Relaxed surfaces of YBi2CuCl2O4 (I-4m2)

Miller indices refer to the conventional cell with roughly a = 3.9 Å, c = 23.4 Å. A slab's termination, or an adsorbate's site, needn't be the most stable one. Unless it was free, the lattice is the bulk crystal's, which may come from another functional.

A (001) slab (4 Bi, 4 Cl, 2 Cu, 8 O and 2 Y atoms), relaxed in r2SCAN:
20
Lattice="5.4502 0 0 0 5.4502 0 0 0 26.9769" pbc="T T F"
Cu 1.363 1.363 8.687
Cl 5.33 2.844 8.852
Cl 2.845 5.331 8.852
Bi 2.731 2.73 10.994
Bi 5.445 5.445 10.994
O 1.363 1.363 12.107
O 4.088 1.363 12.095
O 1.363 4.088 12.098
O 4.088 4.088 12.122
Y 2.721 0 13.488
Y 0.004 2.725 13.488
O 1.363 1.363 14.878
O 4.088 1.363 14.855
O 1.363 4.088 14.87
O 4.088 4.088 14.882
Bi 5.445 0.005 15.983
Bi 2.731 2.72 15.983
Cl 2.845 0.119 18.125
Cl 5.33 2.606 18.125
Cu 1.363 4.088 18.29

A (001) slab with CO added as an adsorbate (8 Bi, 1 C, 8 Cl, 4 Cu, 17 O and 4 Y atoms), relaxed in r2SCAN with the first 22 atoms held:
42
Lattice="5.4502 5.4502 0 -5.4502 5.4502 0 0 0 26.9769" pbc="T T F"
Cu 1.363 1.363 7.437
Cu 1.363 6.813 7.437
Cl -0.12 2.844 7.602
Cl -2.605 5.331 7.602
Cl 2.845 5.331 7.602
Cl -0.12 8.294 7.602
Bi -2.719 2.73 9.744
Bi 2.731 2.73 9.744
Bi -0.006 5.445 9.744
Bi 5.445 5.445 9.744
O -1.363 1.363 10.845
O -4.088 4.088 10.848
O 1.363 4.088 10.848
O -1.363 6.813 10.845
O 1.363 1.363 10.857
O -1.363 4.088 10.872
O 4.088 4.088 10.872
O 1.363 6.813 10.857
Y 0.004 2.725 12.238
Y -2.729 5.45 12.238
Y 2.721 5.45 12.238
Y 0.004 8.175 12.238
O -1.361 1.361 13.605
O 1.367 1.37 13.629
O -4.088 4.088 13.612
O -1.354 4.093 13.624
O 1.361 4.089 13.634
O 4.08 4.084 13.632
O -1.365 6.815 13.609
O 1.357 6.805 13.621
Bi -2.718 2.72 14.723
Bi -0.012 5.462 14.729
Bi -2.721 8.172 14.727
Bi -5.44 5.439 14.751
Cl -2.824 5.375 16.65
Cl 0.079 8.278 16.656
Cl -0.14 2.631 16.96
Cl 2.827 5.593 16.963
Cu 1.344 4.112 17.073
Cu -3.646 3.652 17.848
C -2.99 3 19.377
O -2.552 2.565 20.327

A (001) slab (8 Bi, 8 Cl, 4 Cu, 16 O and 4 Y atoms), relaxed in r2SCAN with the first 22 atoms held:
40
Lattice="5.4502 5.4502 0 -5.4502 5.4502 0 0 0 26.9769" pbc="T T F"
Cu 1.363 1.363 7.437
Cu 1.363 6.813 7.437
Cl -0.12 2.844 7.602
Cl -2.605 5.331 7.602
Cl 2.845 5.331 7.602
Cl -0.12 8.294 7.602
Bi -2.719 2.73 9.744
Bi 2.731 2.73 9.744
Bi -0.006 5.445 9.744
Bi 5.445 5.445 9.744
O -1.363 1.363 10.845
O -4.088 4.088 10.848
O 1.363 4.088 10.848
O -1.363 6.813 10.845
O 1.363 1.363 10.857
O -1.363 4.088 10.872
O 4.088 4.088 10.872
O 1.363 6.813 10.857
Y 0.004 2.725 12.238
Y -2.729 5.45 12.238
Y 2.721 5.45 12.238
Y 0.004 8.175 12.238
O -1.362 1.362 13.605
O -4.087 4.087 13.619
O -1.363 4.087 13.632
O 1.363 4.087 13.619
O 4.088 4.087 13.631
O -4.087 6.812 13.629
O -1.362 6.813 13.604
O 1.363 6.812 13.628
Bi -0.005 0.004 14.732
Bi -2.72 2.721 14.733
Bi -0.005 5.455 14.732
Bi -2.719 8.17 14.732
Cl -0.117 2.607 16.874
Cl -2.603 5.568 16.874
Cl 2.848 5.57 16.874
Cl -0.119 8.055 16.874
Cu -4.085 4.085 17.04
Cu 1.364 4.089 17.04

A (001) slab (8 Bi, 8 Cl, 4 Cu, 16 O and 4 Y atoms), relaxed in HSE06+D4 with the first 22 atoms held:
40
Lattice="5.4502 5.4502 0 -5.4502 5.4502 0 0 0 26.9769" pbc="T T F"
Cu 1.363 1.363 7.437
Cu 1.363 6.813 7.437
Cl -0.12 2.844 7.602
Cl -2.605 5.331 7.602
Cl 2.845 5.331 7.602
Cl -0.12 8.294 7.602
Bi -2.719 2.73 9.744
Bi 2.731 2.73 9.744
Bi -0.006 5.445 9.744
Bi 5.445 5.445 9.744
O -1.363 1.363 10.845
O -4.088 4.088 10.848
O 1.363 4.088 10.848
O -1.363 6.813 10.845
O 1.363 1.363 10.857
O -1.363 4.088 10.872
O 4.088 4.088 10.872
O 1.363 6.813 10.857
Y 0.004 2.725 12.238
Y -2.729 5.45 12.238
Y 2.721 5.45 12.238
Y 0.004 8.175 12.238
O -1.363 1.363 13.588
O 1.363 1.363 13.605
O -4.088 4.088 13.601
O -1.363 4.088 13.608
O 1.363 4.088 13.601
O 4.088 4.088 13.608
O -1.363 6.813 13.588
O 1.363 6.813 13.605
Bi -0.007 0.006 14.687
Bi -2.718 2.719 14.687
Bi -0.007 5.456 14.687
Bi -2.718 8.169 14.687
Cl -0.122 2.604 16.776
Cl -2.603 5.571 16.776
Cl 2.847 5.571 16.776
Cl -0.122 8.055 16.776
Cu -4.088 4.088 17.057
Cu 1.363 4.088 17.057

A (001) slab with CO added as an adsorbate (8 Bi, 1 C, 8 Cl, 4 Cu, 17 O and 4 Y atoms), relaxed in HSE06+D4 with the first 22 atoms held:
42
Lattice="5.4502 5.4502 0 -5.4502 5.4502 0 0 0 26.9769" pbc="T T F"
Cu 1.363 1.363 7.437
Cu 1.363 6.813 7.437
Cl -0.12 2.844 7.602
Cl -2.605 5.331 7.602
Cl 2.845 5.331 7.602
Cl -0.12 8.294 7.602
Bi -2.719 2.73 9.744
Bi 2.731 2.73 9.744
Bi -0.006 5.445 9.744
Bi 5.445 5.445 9.744
O -1.363 1.363 10.845
O -4.088 4.088 10.848
O 1.363 4.088 10.848
O -1.363 6.813 10.845
O 1.363 1.363 10.857
O -1.363 4.088 10.872
O 4.088 4.088 10.872
O 1.363 6.813 10.857
Y 0.004 2.725 12.238
Y -2.729 5.45 12.238
Y 2.721 5.45 12.238
Y 0.004 8.175 12.238
O -1.363 1.363 13.59
O 1.37 1.371 13.602
O -4.087 4.088 13.593
O -1.355 4.092 13.612
O 1.365 4.086 13.618
O 4.08 4.081 13.605
O -1.36 6.81 13.593
O 1.358 6.805 13.609
Bi -0.006 0.005 14.681
Bi -2.737 2.738 14.712
Bi -0.006 5.455 14.683
Bi -2.709 8.16 14.688
Cl -2.765 5.364 16.567
Cl 0.086 8.217 16.572
Cl -0.097 2.579 16.871
Cl 2.875 5.55 16.874
Cu 1.381 4.072 17.079
Cu -4.529 4.53 17.712
C -5.256 5.282 19.207
O -0.264 0.311 20.115
